Relaxed structures: Pnma TiSi(001) on F-43m ZnTe(110)

6 cells of TiSi(001) on 5 of ZnTe(110), with [010] along [1-11]; the film is strained by −3.1% and −4.5% in the plane and +1.8% along its normal. The learned potential PET-MAD placed the film on the substrate, for up to three pairs of terminations. DFT then relaxed up to 6 Å on each side of the interface, with the rest of the substrate held and the rest of the film rigid, and the same atoms of each slab alone.

The interface (60 Si, 45 Te, 60 Ti and 45 Zn atoms), relaxed in r2SCAN+rVV10:
210
Lattice="-8.606 6.0853 0 -4.303 -12.1707 0 0 0 44.8" pbc="T T F"
Te -6.458 -7.771 7.095
Te -10.761 -1.686 7.095
Te -6.458 -1.685 7.095
Te -2.155 -1.686 7.095
Te -6.458 4.4 7.095
Zn -8.611 -6.551 7.823
Zn -4.308 -6.551 7.823
Zn -8.611 -0.466 7.823
Zn -4.308 -0.466 7.823
Zn -8.611 5.62 7.823
Zn -6.456 -9.112 9.355
Zn -10.759 -3.026 9.355
Zn -6.456 -3.026 9.355
Zn -2.153 -3.026 9.355
Zn -6.456 3.059 9.355
Te -4.306 -10.643 9.46
Te -8.609 -4.557 9.46
Te -4.306 -4.557 9.46
Te -8.609 1.528 9.46
Te -4.306 1.528 9.46
Te -6.454 -7.624 11.564
Zn -8.605 -6.096 11.607
Zn -4.302 -6.096 11.607
Te -10.757 -1.538 11.564
Te -6.454 -1.538 11.564
Te -2.151 -1.538 11.564
Zn -8.605 -0.011 11.607
Zn -4.302 -0.011 11.607
Te -6.454 4.547 11.564
Zn -8.605 6.075 11.607
Te -4.303 -10.649 13.73
Zn -6.454 -9.128 13.73
Te -8.606 -4.564 13.73
Te -4.303 -4.564 13.73
Zn -10.757 -3.043 13.73
Zn -6.454 -3.043 13.73
Zn -2.151 -3.043 13.73
Te -8.606 1.521 13.73
Te -4.303 1.521 13.73
Zn -6.455 3.043 13.73
Te -6.454 -7.607 15.881
Zn -8.606 -6.085 15.881
Zn -4.303 -6.085 15.881
Te -10.757 -1.521 15.881
Te -6.455 -1.521 15.881
Te -2.151 -1.521 15.881
Zn -8.606 0 15.881
Zn -4.303 0 15.881
Zn 0 0 15.881
Te -6.455 4.564 15.881
Te -4.303 -10.649 18.033
Zn -6.454 -9.128 18.033
Te -8.606 -4.564 18.033
Te -4.303 -4.564 18.033
Zn -10.757 -3.043 18.033
Zn -6.454 -3.043 18.033
Zn -2.151 -3.043 18.033
Te -8.606 1.521 18.033
Te -4.303 1.521 18.033
Zn -6.455 3.043 18.033
Te -6.468 -7.601 20.131
Te -2.226 -1.456 20.092
Zn -8.597 -0.099 20.136
Zn -8.619 6.036 20.13
Te -10.708 -7.562 20.166
Zn -4.332 -6.075 20.206
Zn -8.552 -6.029 20.23
Te -10.784 -1.547 20.223
Te -6.388 -1.499 20.157
Zn -4.325 0.125 20.263
Zn -2.281 -3.171 22.01
Te -8.582 1.655 22.119
Te -4.466 -10.711 22.234
Zn -6.561 -9.135 22.239
Zn -10.75 -3.248 22.23
Zn -6.34 -3.021 22.282
Te -8.467 -4.498 22.413
Zn -6.401 3.136 22.36
Te -4.307 -4.749 22.467
Te -4.338 1.492 22.56
Te -10.593 -6.896 24.078
Te -6.65 -1.048 24.249
Te -6.686 -7.406 24.253
Te -2.248 -2.013 24.359
Zn -0.327 -0.161 24.396
Zn -9.345 1.438 24.568
Te -11.155 -2.609 24.755
Zn -4.274 -6.321 24.953
Zn -7.815 -4.695 25.144
Zn -3.818 0.47 25.11
Si -7.611 -2.368 26.325
Ti -5.871 -8.871 26.407
Ti -8.747 -7.033 26.397
Ti -11.673 -4.849 26.417
Si -4.84 -4.295 26.384
Ti -5.05 -1.812 26.411
Si -10.534 -0.25 26.355
Si -1.202 0.83 26.432
Si -4.078 2.72 26.438
Ti -2.374 -3.863 26.492
Ti -8.05 0.116 26.51
Si -6.965 4.738 26.512
Si -8.62 2.407 27.376
Si -6.487 -6.733 27.527
Si -9.395 -4.782 27.475
Si -5.775 0.349 27.51
Si -3.655 -8.748 27.605
Ti -9.793 -2.284 27.598
Si -2.881 -1.663 27.588
Ti -6.938 -4.287 27.69
Ti -3.327 0.773 27.726
Ti -4.046 -6.275 27.754
Ti -0.459 -1.22 27.759
Ti -6.165 2.798 27.791
Ti -4.988 -10.703 28.947
Ti -7.866 -8.693 28.932
Ti -4.259 -3.62 28.924
Ti -7.155 -1.595 28.871
Ti -10.021 0.442 28.876
Si -5.422 -8.23 29.035
Ti -10.725 -6.655 28.955
Si -8.276 -6.23 28.986
Si -11.134 -4.192 28.99
Si -1.79 -3.188 29.005
Si -4.695 -1.154 29.01
Si -7.569 0.881 28.994
Si -6.482 -3.678 30.123
Si -9.355 -1.664 30.1
Si -2.902 1.378 30.147
Ti -3.207 -8.181 30.227
Ti -6.083 -6.142 30.222
Si -3.608 -5.712 30.154
Ti -8.943 -4.126 30.2
Ti -2.483 -1.087 30.223
Ti -5.371 0.948 30.207
Ti -8.211 2.989 30.195
Si -5.757 3.421 30.171
Si -8.63 5.45 30.162
Ti -5.849 -8.869 31.481
Ti -8.716 -6.837 31.469
Ti -11.582 -4.81 31.469
Ti -2.261 -3.799 31.475
Ti -5.134 -1.77 31.475
Ti -8.001 0.254 31.463
Si -5.432 -11.326 31.583
Si -8.3 -9.298 31.583
Si -11.169 -7.269 31.583
Si -4.714 -4.226 31.583
Si -7.583 -2.198 31.583
Si -10.452 -0.169 31.583
Si -3.638 -8.79 32.67
Si -6.507 -6.762 32.67
Si -9.376 -4.733 32.67
Si -2.921 -1.69 32.67
Si -5.79 0.338 32.67
Si -8.659 2.366 32.67
Ti -4.058 -6.345 32.755
Ti -6.926 -4.316 32.755
Ti -9.795 -2.288 32.755
Ti -0.472 -1.274 32.755
Ti -3.34 0.755 32.755
Ti -6.209 2.783 32.755
Ti -4.984 -10.695 34.03
Ti -7.852 -8.667 34.03
Ti -10.721 -6.638 34.03
Ti -4.266 -3.596 34.03
Ti -7.135 -1.567 34.03
Ti -10.004 0.461 34.03
Si -5.404 -8.247 34.088
Si -8.273 -6.219 34.088
Si -11.141 -4.19 34.088
Si -1.818 -3.176 34.088
Si -4.687 -1.148 34.088
Si -7.555 0.881 34.088
Si -3.603 -5.702 35.215
Si -6.472 -3.674 35.215
Si -9.341 -1.645 35.215
Si -2.886 1.398 35.215
Si -5.755 3.426 35.215
Si -8.624 5.455 35.215
Ti -3.193 -8.162 35.266
Ti -6.061 -6.133 35.266
Ti -8.93 -4.105 35.266
Ti -2.475 -1.062 35.266
Ti -5.344 0.966 35.266
Ti -8.213 2.995 35.266
Ti -5.842 -8.866 36.499
Ti -8.71 -6.837 36.499
Ti -11.579 -4.809 36.499
Ti -2.256 -3.795 36.499
Ti -5.125 -1.766 36.499
Ti -7.993 0.262 36.499
Si -5.414 -11.307 36.792
Si -8.282 -9.279 36.792
Si -11.151 -7.25 36.792
Si -4.697 -4.208 36.792
Si -7.565 -2.179 36.792
Si -10.434 -0.151 36.792
Ti -4.163 -6.494 37.66
Ti -7.032 -4.466 37.66
Ti -9.901 -2.438 37.66
Ti -0.578 -1.423 37.66
Ti -3.446 0.605 37.66
Ti -6.315 2.634 37.66
Si -3.702 -8.885 37.767
Si -6.571 -6.857 37.767
Si -9.44 -4.828 37.767
Si -2.985 -1.786 37.767
Si -5.854 0.243 37.767
Si -8.723 2.271 37.767

The strained slab of Pnma TiSi(001) alone (60 Si and 60 Ti atoms), relaxed in r2SCAN+rVV10:
120
Lattice="-8.606 6.0853 0 -4.303 -12.1707 0 0 0 25.6" pbc="T T F"
Si -4.799 -4.349 7.081
Si -7.668 -2.321 7.081
Si -10.536 -0.293 7.081
Si -1.213 0.722 7.081
Si -4.082 2.75 7.081
Si -6.95 4.779 7.081
Ti -5.974 -9.054 7.21
Ti -8.843 -7.026 7.21
Ti -11.711 -4.997 7.21
Ti -2.388 -3.983 7.21
Ti -5.257 -1.955 7.21
Ti -8.125 0.074 7.21
Si -3.643 -8.801 8.087
Si -6.512 -6.773 8.087
Si -9.38 -4.744 8.087
Si -2.926 -1.702 8.087
Si -5.795 0.327 8.087
Si -8.663 2.355 8.087
Ti -4.042 -6.321 8.421
Ti -6.91 -4.293 8.421
Ti -9.779 -2.265 8.421
Ti -0.456 -1.25 8.421
Ti -3.325 0.778 8.421
Ti -6.193 2.807 8.421
Ti -5.004 -10.724 9.616
Ti -7.873 -8.696 9.616
Ti -10.741 -6.667 9.616
Ti -4.287 -3.625 9.616
Ti -7.155 -1.596 9.616
Ti -10.024 0.432 9.616
Si -5.411 -8.258 9.659
Si -8.28 -6.229 9.659
Si -11.149 -4.201 9.659
Si -1.826 -3.187 9.659
Si -4.694 -1.158 9.659
Si -7.563 0.87 9.659
Si -3.618 -5.721 10.836
Si -6.487 -3.693 10.836
Si -9.356 -1.665 10.836
Si -2.901 1.378 10.836
Si -5.77 3.407 10.836
Si -8.639 5.435 10.836
Ti -3.21 -8.187 10.862
Ti -6.079 -6.159 10.862
Ti -8.947 -4.13 10.862
Ti -2.493 -1.088 10.862
Ti -5.361 0.941 10.862
Ti -8.23 2.969 10.862
Ti -5.847 -8.872 12.144
Ti -8.715 -6.843 12.144
Ti -11.584 -4.815 12.144
Ti -2.261 -3.8 12.144
Ti -5.13 -1.772 12.144
Ti -7.998 0.256 12.144
Si -5.434 -11.331 12.258
Si -8.302 -9.303 12.258
Si -11.171 -7.274 12.258
Si -4.717 -4.232 12.258
Si -7.585 -2.203 12.258
Si -10.454 -0.175 12.258
Si -3.641 -8.795 13.345
Si -6.509 -6.767 13.345
Si -9.378 -4.738 13.345
Si -2.923 -1.696 13.345
Si -5.792 0.333 13.345
Si -8.661 2.361 13.345
Ti -4.06 -6.35 13.43
Ti -6.929 -4.322 13.43
Ti -9.797 -2.293 13.43
Ti -0.474 -1.279 13.43
Ti -3.343 0.749 13.43
Ti -6.211 2.778 13.43
Ti -4.986 -10.7 14.704
Ti -7.854 -8.672 14.704
Ti -10.723 -6.643 14.704
Ti -4.269 -3.601 14.704
Ti -7.137 -1.572 14.704
Ti -10.006 0.456 14.704
Si -5.406 -8.252 14.763
Si -8.275 -6.224 14.763
Si -11.143 -4.195 14.763
Si -1.82 -3.181 14.763
Si -4.689 -1.153 14.763
Si -7.558 0.876 14.763
Ti -3.195 -8.167 15.941
Ti -6.063 -6.138 15.941
Si -3.606 -5.707 15.89
Ti -8.932 -4.11 15.941
Si -6.474 -3.679 15.89
Si -9.343 -1.65 15.89
Ti -2.478 -1.067 15.941
Ti -5.346 0.961 15.941
Si -2.889 1.392 15.89
Ti -8.215 2.99 15.941
Si -5.757 3.421 15.89
Si -8.626 5.449 15.89
Ti -5.844 -8.871 17.174
Ti -8.713 -6.842 17.174
Ti -11.581 -4.814 17.174
Ti -2.258 -3.8 17.174
Ti -5.127 -1.771 17.174
Ti -7.995 0.257 17.174
Si -5.416 -11.312 17.467
Si -8.285 -9.284 17.467
Si -11.153 -7.256 17.467
Si -4.699 -4.213 17.467
Si -7.568 -2.184 17.467
Si -10.436 -0.156 17.467
Ti -4.166 -6.5 18.335
Ti -7.034 -4.471 18.335
Ti -9.903 -2.443 18.335
Ti -0.58 -1.429 18.335
Ti -3.448 0.6 18.335
Ti -6.317 2.628 18.335
Si -3.705 -8.89 18.442
Si -6.573 -6.862 18.442
Si -9.442 -4.834 18.442
Si -2.987 -1.791 18.442
Si -5.856 0.238 18.442
Si -8.725 2.266 18.442
